Relaxed structures from a DFT study of MeSH adsorbed on a free monolayer of MoS2

They can include metastable forms and reference structures, such as a clean host or a free molecule. Learned potentials proposed many of the starting structures, and made any amorphous part.

A slab (CH4Mo16S33), relaxed in r2SCAN+rVV10 with the first atom held:
54
Lattice="12.6927 0 0 -6.3464 10.9922 0 0 0 24" pbc="T T F"
S 1.587 0.916 5
S 4.755 0.916 5.003
S 7.931 0.916 4.998
S 11.102 0.915 4.997
S -0.001 3.668 4.998
S 3.172 3.662 5.005
S 6.343 3.667 5
S 9.517 3.666 4.999
S -1.588 6.414 5
S 1.586 6.412 5.002
S 4.758 6.412 5.004
S 7.929 6.414 5.001
S -3.175 9.164 5.004
S -0.003 9.162 5.003
S 3.172 9.16 5.002
S 6.346 9.161 5.004
Mo -0.003 1.834 6.549
Mo 3.17 1.831 6.563
Mo 6.345 1.833 6.552
Mo 9.517 1.833 6.553
Mo -1.589 4.582 6.554
Mo 1.585 4.58 6.558
Mo 4.758 4.58 6.559
Mo 7.931 4.581 6.555
Mo -3.175 7.329 6.554
Mo -0.002 7.328 6.556
Mo 3.171 7.329 6.558
Mo 6.345 7.329 6.559
Mo -4.762 10.08 6.56
Mo -1.588 10.078 6.561
Mo 1.586 10.077 6.555
Mo 4.758 10.078 6.557
S 1.575 0.921 8.11
S 4.763 0.92 8.114
S 7.931 0.918 8.11
S 11.105 0.919 8.109
S -0.004 3.663 8.109
S 3.17 3.664 8.117
S 6.346 3.663 8.111
S 9.518 3.665 8.109
S -1.589 6.413 8.111
S 1.584 6.412 8.113
S 4.758 6.413 8.114
S 7.932 6.413 8.112
S -3.176 9.159 8.114
S 0.002 9.16 8.111
S 3.172 9.162 8.112
S 6.344 9.162 8.115
H -1.58 9.553 10.62
S 3.103 0.218 11.228
H -4.081 10.162 11.18
H 5.446 0.004 11.385
C -1.709 10.269 11.431
H -1.679 9.763 12.393

A slab (CH4Mo16S33), relaxed in r2SCAN+rVV10 with the first atom held:
54
Lattice="12.6927 0 0 -6.3464 10.9922 0 0 0 24" pbc="T T F"
S 1.587 0.916 5
S 4.763 0.915 4.999
S 7.935 0.915 4.999
S 11.11 0.917 4.999
S 0.002 3.662 5.001
S 3.176 3.664 4.998
S 6.351 3.663 4.999
S 9.523 3.664 5
S -1.584 6.412 5.001
S 1.589 6.412 4.999
S 4.763 6.413 4.998
S 7.937 6.412 5
S -3.17 9.16 5
S 0.002 9.16 5
S 3.175 9.16 4.999
S 6.35 9.16 4.999
Mo 0.002 1.831 6.56
Mo 3.175 1.832 6.552
Mo 6.349 1.832 6.555
Mo 9.523 1.831 6.553
Mo -1.583 4.579 6.556
Mo 1.589 4.58 6.552
Mo 4.764 4.58 6.553
Mo 7.936 4.58 6.555
Mo -3.17 7.328 6.556
Mo 0.003 7.328 6.556
Mo 3.176 7.328 6.554
Mo 6.35 7.328 6.555
Mo -4.757 10.076 6.555
Mo -1.584 10.076 6.556
Mo 1.589 10.076 6.555
Mo 4.762 10.077 6.553
S 1.589 0.915 8.111
S 4.761 0.917 8.11
S 7.936 0.916 8.11
S 11.106 0.914 8.11
S 0.004 3.664 8.112
S 3.178 3.665 8.107
S 6.349 3.664 8.11
S 9.523 3.663 8.111
S -1.583 6.411 8.111
S 1.59 6.411 8.11
S 4.763 6.412 8.109
S 7.935 6.411 8.111
S -3.171 9.16 8.111
S 0.003 9.16 8.111
S 3.176 9.16 8.109
S 6.348 9.161 8.111
H 2.335 2.166 10.741
H 1.51 3.681 11.126
S -0.022 1.892 11.252
C 1.622 2.637 11.415
H 0.337 0.628 11.528
H 1.978 2.588 12.442

A slab (CH4Mo16S33), relaxed in r2SCAN+rVV10 with the first atom held:
54
Lattice="12.6927 0 0 -6.3464 10.9922 0 0 0 24" pbc="T T F"
S 1.587 0.916 5
S 4.755 0.916 4.999
S 7.932 0.916 4.996
S 11.103 0.916 4.996
S -0.001 3.668 4.997
S 3.17 3.665 5.001
S 6.343 3.668 4.995
S 9.517 3.666 4.996
S -1.587 6.415 4.997
S 1.583 6.415 5.001
S 4.756 6.414 4.999
S 7.929 6.415 4.996
S -3.175 9.165 5.001
S -0.006 9.164 5.003
S 3.169 9.162 5
S 6.345 9.163 5
Mo -0.003 1.834 6.549
Mo 6.345 1.835 6.547
Mo -3.176 7.33 6.55
Mo 3.172 1.833 6.557
Mo 9.517 1.834 6.551
Mo -1.589 4.582 6.552
Mo 1.584 4.582 6.555
Mo 4.757 4.582 6.554
Mo 7.93 4.582 6.551
Mo -0.003 7.331 6.556
Mo 3.17 7.33 6.556
Mo 6.343 7.329 6.553
Mo -4.762 10.078 6.559
Mo -1.591 10.08 6.561
Mo 1.583 10.079 6.555
Mo 4.756 10.078 6.554
S 1.581 0.922 8.109
S 4.764 0.924 8.109
S 7.93 0.92 8.107
S 11.105 0.919 8.108
S -0.004 3.665 8.108
S 3.171 3.666 8.112
S 6.345 3.665 8.107
S 9.517 3.666 8.106
S -1.591 6.413 8.109
S 1.583 6.414 8.111
S 4.758 6.413 8.11
S 7.931 6.414 8.108
S -3.177 9.156 8.112
S -0.003 9.163 8.114
S 3.17 9.163 8.11
S 6.341 9.16 8.109
H -5.433 10.651 10.675
S 3.256 0.013 11.196
H 2.895 1.307 11.232
H -4.626 9.22 11.334
C -4.741 10.298 11.438
H -5.124 10.522 12.431

A slab (CH4Mo16S33), relaxed in r2SCAN+rVV10 with the first atom held:
54
Lattice="12.6927 0 0 -6.3464 10.9922 0 0 0 24" pbc="T T F"
S 1.587 0.916 5
S 4.76 0.916 5.001
S 7.933 0.917 5.002
S 11.106 0.917 5.001
S 0.001 3.666 5
S 3.174 3.666 5
S 6.346 3.664 5
S 9.521 3.664 5
S -1.585 6.414 5
S 1.587 6.414 5.002
S 4.76 6.414 5.001
S 7.933 6.413 4.999
S -3.174 9.164 5.002
S 0 9.162 5.002
S 3.173 9.162 5.002
S 6.348 9.164 5.002
Mo 0.001 1.834 6.554
Mo 3.173 1.833 6.555
Mo 6.346 1.833 6.556
Mo 9.52 1.833 6.556
Mo -1.586 4.582 6.555
Mo 1.587 4.582 6.556
Mo 4.76 4.582 6.556
Mo 7.933 4.58 6.554
Mo -3.173 7.33 6.554
Mo 0.001 7.33 6.557
Mo 3.174 7.33 6.557
Mo 6.347 7.33 6.554
Mo -4.759 10.079 6.561
Mo -1.587 10.078 6.557
Mo 1.587 10.078 6.558
Mo 4.76 10.078 6.556
S 1.586 0.921 8.111
S 4.759 0.918 8.112
S 7.933 0.918 8.112
S 11.108 0.918 8.112
S 0.001 3.665 8.111
S 3.173 3.665 8.111
S 6.347 3.665 8.111
S 9.52 3.665 8.11
S -1.587 6.414 8.111
S 1.587 6.413 8.112
S 4.762 6.414 8.112
S 7.934 6.412 8.108
S -3.173 9.16 8.113
S 0 9.162 8.113
S 3.174 9.162 8.113
S 6.346 9.162 8.112
H 7.054 7.89 10.731
H -3.921 7.85 11.147
S -4.709 10.071 11.249
C 7.806 8.276 11.417
H -5.989 10.392 11.501
H 7.568 7.995 12.441
